Relaxed crystal structures

Cu6InP3 (P4/mmm), relaxed in r2SCAN+rVV10:
{"group": "P4/mmm", "cell": {"a": 3.52, "c": 12.404}, "sites": [["Cu", "2g", 0, 0, 0.2205], ["Cu", "4i", 0, 0.5, 0.3736], ["In", "1c", 0.5, 0.5, 0], ["P", "1b", 0, 0, 0.5], ["P", "2h", 0.5, 0.5, 0.2353]]}

Cu6InP3 (R3m), relaxed in r2SCAN+rVV10:
{"group": "R3m", "cell": {"a": 3.986, "c": 32.203}, "sites": [["P", "3a", 0, 0, 0], ["In", "3a", 0, 0, 0.079], ["P", "3a", 0, 0, 0.783], ["Cu", "3a", 0, 0, 0.4851], ["Cu", "3a", 0, 0, 0.8525], ["P", "3a", 0, 0, 0.558], ["Cu", "3a", 0, 0, 0.2237], ["Cu", "3a", 0, 0, 0.9286], ["Cu", "3a", 0, 0, 0.6328], ["Cu", "3a", 0, 0, 0.3301]]}

Cu6InP3 (Pmm2), relaxed in r2SCAN+rVV10:
{"group": "Pmm2", "cell": {"a": 3.887, "b": 3.895, "c": 20.179}, "sites": [["P", "1a", 0, 0, 0], ["In", "1b", 0, 0.5, 0.0841], ["P", "1d", 0.5, 0.5, 0.1619], ["In", "1c", 0.5, 0, 0.2404], ["P", "1a", 0, 0, 0.3235], ["Cu", "1b", 0, 0.5, 0.3845], ["Cu", "1c", 0.5, 0, 0.3926], ["P", "1d", 0.5, 0.5, 0.4554], ["Cu", "1b", 0, 0.5, 0.5192], ["Cu", "1c", 0.5, 0, 0.5222], ["P", "1a", 0, 0, 0.5876], ["Cu", "1b", 0, 0.5, 0.6536], ["Cu", "1c", 0.5, 0, 0.654], ["P", "1d", 0.5, 0.5, 0.7204], ["Cu", "1b", 0, 0.5, 0.7841], ["Cu", "1c", 0.5, 0, 0.7838], ["Cu", "1a", 0, 0, 0.8629], ["Cu", "1d", 0.5, 0.5, 0.86], ["Cu", "1b", 0, 0.5, 0.9374], ["Cu", "1c", 0.5, 0, 0.9414]]}

Cu6InP3 (Pmm2), relaxed in r2SCAN+rVV10:
{"group": "Pmm2", "cell": {"a": 3.913, "b": 3.914, "c": 79.586}, "sites": [["P", "1a", 0, 0, 0], ["In", "1b", 0, 0.5, 0.0211], ["P", "1d", 0.5, 0.5, 0.0407], ["In", "1c", 0.5, 0, 0.0604], ["P", "1a", 0, 0, 0.0801], ["In", "1b", 0, 0.5, 0.0998], ["P", "1d", 0.5, 0.5, 0.1195], ["In", "1c", 0.5, 0, 0.1392], ["P", "1a", 0, 0, 0.1588], ["In", "1b", 0, 0.5, 0.1785], ["P", "1d", 0.5, 0.5, 0.1982], ["In", "1c", 0.5, 0, 0.2179], ["P", "1a", 0, 0, 0.2376], ["In", "1b", 0, 0.5, 0.2573], ["P", "1d", 0.5, 0.5, 0.277], ["In", "1c", 0.5, 0, 0.2967], ["P", "1a", 0, 0, 0.3176], ["Cu", "1b", 0, 0.5, 0.333], ["Cu", "1c", 0.5, 0, 0.3349], ["P", "1d", 0.5, 0.5, 0.351], ["Cu", "1b", 0, 0.5, 0.3669], ["Cu", "1c", 0.5, 0, 0.3678], ["P", "1a", 0, 0, 0.3842], ["Cu", "1b", 0, 0.5, 0.4009], ["Cu", "1c", 0.5, 0, 0.4009], ["P", "1d", 0.5, 0.5, 0.4175], ["Cu", "1b", 0, 0.5, 0.4342], ["Cu", "1c", 0.5, 0, 0.4342], ["P", "1a", 0, 0, 0.4508], ["Cu", "1b", 0, 0.5, 0.4675], ["Cu", "1c", 0.5, 0, 0.4675], ["P", "1d", 0.5, 0.5, 0.4842], ["Cu", "1b", 0, 0.5, 0.5008], ["Cu", "1c", 0.5, 0, 0.5008], ["P", "1a", 0, 0, 0.5175], ["Cu", "1b", 0, 0.5, 0.5342], ["Cu", "1c", 0.5, 0, 0.5342], ["P", "1d", 0.5, 0.5, 0.5509], ["Cu", "1b", 0, 0.5, 0.5675], ["Cu", "1c", 0.5, 0, 0.5675], ["P", "1a", 0, 0, 0.5842], ["Cu", "1b", 0, 0.5, 0.6008], ["Cu", "1c", 0.5, 0, 0.6008], ["P", "1d", 0.5, 0.5, 0.6175], ["Cu", "1b", 0, 0.5, 0.6342], ["Cu", "1c", 0.5, 0, 0.6342], ["P", "1a", 0, 0, 0.6509], ["Cu", "1b", 0, 0.5, 0.6675], ["Cu", "1c", 0.5, 0, 0.6675], ["P", "1d", 0.5, 0.5, 0.6842], ["Cu", "1b", 0, 0.5, 0.7008], ["Cu", "1c", 0.5, 0, 0.7008], ["P", "1a", 0, 0, 0.7175], ["Cu", "1b", 0, 0.5, 0.7342], ["Cu", "1c", 0.5, 0, 0.7342], ["P", "1d", 0.5, 0.5, 0.7508], ["Cu", "1b", 0, 0.5, 0.7675], ["Cu", "1c", 0.5, 0, 0.7675], ["P", "1a", 0, 0, 0.7842], ["Cu", "1b", 0, 0.5, 0.8008], ["Cu", "1c", 0.5, 0, 0.8008], ["P", "1d", 0.5, 0.5, 0.8179], ["Cu", "1b", 0, 0.5, 0.8335], ["Cu", "1c", 0.5, 0, 0.8335], ["Cu", "1a", 0, 0, 0.8532], ["Cu", "1d", 0.5, 0.5, 0.8528], ["Cu", "1b", 0, 0.5, 0.8716], ["Cu", "1c", 0.5, 0, 0.8716], ["Cu", "1a", 0, 0, 0.8905], ["Cu", "1d", 0.5, 0.5, 0.8903], ["Cu", "1b", 0, 0.5, 0.9092], ["Cu", "1c", 0.5, 0, 0.9091], ["Cu", "1a", 0, 0, 0.9279], ["Cu", "1d", 0.5, 0.5, 0.9277], ["Cu", "1b", 0, 0.5, 0.9466], ["Cu", "1c", 0.5, 0, 0.9465], ["Cu", "1a", 0, 0, 0.9654], ["Cu", "1d", 0.5, 0.5, 0.965], ["Cu", "1b", 0, 0.5, 0.9843], ["Cu", "1c", 0.5, 0, 0.9853]]}

Cu3P (P63cm), no spin, relaxed in r2SCAN+rVV10:
{"group": "P6_3cm", "cell": {"a": 6.881, "c": 7.106}, "sites": [["Cu", "6c", 0.2729, 0, 0.0761], ["Cu", "6c", 0.382, 0, 0.4239], ["Cu", "4b", "1/3", "2/3", 0.1855], ["Cu", "2a", 0, 0, 0.3268], ["P", "6c", 0.3312, 0, 0.7496]]}

Cu6InP3 (Imm2), relaxed in r2SCAN+rVV10:
{"group": "Imm2", "cell": {"a": 3.8, "b": 14.185, "c": 5.341}, "sites": [["Cu", "4d", 0, 0.0892, 0], ["Cu", "4d", 0, 0.2944, 0.3459], ["Cu", "4d", 0, 0.3409, 0.8215], ["In", "2a", 0, 0, 0.5177], ["P", "2b", 0, 0.5, 0.6379], ["P", "4d", 0, 0.177, 0.6304]]}

Cu6InP3 (Pmm2), relaxed in r2SCAN+rVV10:
{"group": "Pmm2", "cell": {"a": 3.829, "b": 3.861, "c": 20.54}, "sites": [["P", "1a", 0, 0, 0], ["In", "1b", 0, 0.5, 0.0832], ["P", "1d", 0.5, 0.5, 0.161], ["In", "1c", 0.5, 0, 0.24], ["Cu", "1a", 0, 0, 0.331], ["Cu", "1d", 0.5, 0.5, 0.332], ["Cu", "1b", 0, 0.5, 0.4106], ["Cu", "1c", 0.5, 0, 0.4096], ["P", "1a", 0, 0, 0.4715], ["Cu", "1b", 0, 0.5, 0.5386], ["Cu", "1c", 0.5, 0, 0.5398], ["P", "1d", 0.5, 0.5, 0.6047], ["Cu", "1b", 0, 0.5, 0.6709], ["Cu", "1c", 0.5, 0, 0.6704], ["P", "1a", 0, 0, 0.737], ["Cu", "1b", 0, 0.5, 0.8018], ["Cu", "1c", 0.5, 0, 0.8049], ["P", "1d", 0.5, 0.5, 0.8686], ["Cu", "1b", 0, 0.5, 0.9319], ["Cu", "1c", 0.5, 0, 0.9384]]}

Cu6InP3 (P3m1), relaxed in r2SCAN+rVV10:
{"group": "P3m1", "cell": {"a": 3.962, "c": 22.106}, "sites": [["P", "1a", 0, 0, 0], ["In", "1a", 0, 0, 0.1149], ["P", "1b", "1/3", "2/3", 0.1602], ["In", "1b", "1/3", "2/3", 0.2741], ["P", "1c", "2/3", "1/3", 0.3306], ["Cu", "1a", 0, 0, 0.372], ["Cu", "1c", "2/3", "1/3", 0.4365], ["P", "1a", 0, 0, 0.4746], ["Cu", "1b", "1/3", "2/3", 0.5031], ["Cu", "1a", 0, 0, 0.5793], ["P", "1b", "1/3", "2/3", 0.6112], ["Cu", "1c", "2/3", "1/3", 0.6429], ["Cu", "1b", "1/3", "2/3", 0.7162], ["P", "1c", "2/3", "1/3", 0.7505], ["Cu", "1a", 0, 0, 0.7805], ["Cu", "1b", "1/3", "2/3", 0.8309], ["Cu", "1c", "2/3", "1/3", 0.861], ["Cu", "1a", 0, 0, 0.8949], ["Cu", "1b", "1/3", "2/3", 0.9437], ["Cu", "1c", "2/3", "1/3", 0.9839]]}

Cu6InP3 (P3m1), relaxed in r2SCAN+rVV10:
{"group": "P3m1", "cell": {"a": 3.951, "c": 89.861}, "sites": [["Cu", "1a", 0, 0, 0], ["Cu", "1a", 0, 0, 0.0269], ["Cu", "1a", 0, 0, 0.0542], ["Cu", "1a", 0, 0, 0.0817], ["Cu", "1a", 0, 0, 0.1095], ["Cu", "1a", 0, 0, 0.1384], ["Cu", "1a", 0, 0, 0.1885], ["Cu", "1a", 0, 0, 0.2406], ["Cu", "1a", 0, 0, 0.2906], ["Cu", "1a", 0, 0, 0.3428], ["Cu", "1a", 0, 0, 0.3928], ["Cu", "1a", 0, 0, 0.4449], ["Cu", "1a", 0, 0, 0.495], ["Cu", "1a", 0, 0, 0.5471], ["Cu", "1a", 0, 0, 0.5969], ["Cu", "1a", 0, 0, 0.6479], ["Cu", "1b", "1/3", "2/3", 0.0171], ["Cu", "1b", "1/3", "2/3", 0.045], ["Cu", "1b", "1/3", "2/3", 0.0726], ["Cu", "1b", "1/3", "2/3", 0.1001], ["Cu", "1b", "1/3", "2/3", 0.1272], ["Cu", "1b", "1/3", "2/3", 0.1551], ["Cu", "1b", "1/3", "2/3", 0.2066], ["Cu", "1b", "1/3", "2/3", 0.2566], ["Cu", "1b", "1/3", "2/3", 0.3088], ["Cu", "1b", "1/3", "2/3", 0.3587], ["Cu", "1b", "1/3", "2/3", 0.4109], ["Cu", "1b", "1/3", "2/3", 0.4609], ["Cu", "1b", "1/3", "2/3", 0.513], ["Cu", "1b", "1/3", "2/3", 0.5629], ["Cu", "1b", "1/3", "2/3", 0.6157], ["Cu", "1b", "1/3", "2/3", 0.9888], ["Cu", "1c", "2/3", "1/3", 0.0083], ["Cu", "1c", "2/3", "1/3", 0.036], ["Cu", "1c", "2/3", "1/3", 0.0636], ["Cu", "1c", "2/3", "1/3", 0.0912], ["Cu", "1c", "2/3", "1/3", 0.1187], ["Cu", "1c", "2/3", "1/3", 0.1722], ["Cu", "1c", "2/3", "1/3", 0.2225], ["Cu", "1c", "2/3", "1/3", 0.2747], ["Cu", "1c", "2/3", "1/3", 0.3247], ["Cu", "1c", "2/3", "1/3", 0.3768], ["Cu", "1c", "2/3", "1/3", 0.4268], ["Cu", "1c", "2/3", "1/3", 0.479], ["Cu", "1c", "2/3", "1/3", 0.529], ["Cu", "1c", "2/3", "1/3", 0.5812], ["Cu", "1c", "2/3", "1/3", 0.6321], ["Cu", "1c", "2/3", "1/3", 0.9784], ["In", "1a", 0, 0, 0.7114], ["In", "1a", 0, 0, 0.8287], ["In", "1a", 0, 0, 0.9459], ["In", "1b", "1/3", "2/3", 0.6721], ["In", "1b", "1/3", "2/3", 0.7896], ["In", "1b", "1/3", "2/3", 0.9068], ["In", "1c", "2/3", "1/3", 0.7505], ["In", "1c", "2/3", "1/3", 0.8678], ["P", "1a", 0, 0, 0.2146], ["P", "1a", 0, 0, 0.3167], ["P", "1a", 0, 0, 0.4188], ["P", "1a", 0, 0, 0.521], ["P", "1a", 0, 0, 0.6227], ["P", "1a", 0, 0, 0.7395], ["P", "1a", 0, 0, 0.8567], ["P", "1a", 0, 0, 0.9743], ["P", "1b", "1/3", "2/3", 0.1805], ["P", "1b", "1/3", "2/3", 0.2826], ["P", "1b", "1/3", "2/3", 0.3848], ["P", "1b", "1/3", "2/3", 0.487], ["P", "1b", "1/3", "2/3", 0.5891], ["P", "1b", "1/3", "2/3", 0.7003], ["P", "1b", "1/3", "2/3", 0.8177], ["P", "1b", "1/3", "2/3", 0.9349], ["P", "1c", "2/3", "1/3", 0.1457], ["P", "1c", "2/3", "1/3", 0.2486], ["P", "1c", "2/3", "1/3", 0.3508], ["P", "1c", "2/3", "1/3", 0.4529], ["P", "1c", "2/3", "1/3", 0.5551], ["P", "1c", "2/3", "1/3", 0.6583], ["P", "1c", "2/3", "1/3", 0.7786], ["P", "1c", "2/3", "1/3", 0.8958]]}

Cu6InP3 (P4/nmm), relaxed in r2SCAN+rVV10:
{"group": "P4/nmm", "origin": 2, "cell": {"a": 3.849, "c": 38.797}, "sites": [["Cu", "2a", 0.75, 0.25, 0], ["Cu", "2c", 0.25, 0.25, 0.3883], ["Cu", "4f", 0.75, 0.25, 0.0697], ["Cu", "4f", 0.75, 0.25, 0.1393], ["Cu", "4f", 0.75, 0.25, 0.209], ["Cu", "4f", 0.75, 0.25, 0.2786], ["Cu", "4f", 0.75, 0.25, 0.3472], ["In", "2c", 0.25, 0.25, 0.4616], ["In", "2c", 0.25, 0.25, 0.6014], ["P", "2c", 0.25, 0.25, 0.0348], ["P", "2c", 0.25, 0.25, 0.1741], ["P", "2c", 0.25, 0.25, 0.3141], ["P", "2c", 0.25, 0.25, 0.5348], ["P", "2c", 0.25, 0.25, 0.7563], ["P", "2c", 0.25, 0.25, 0.8955]]}
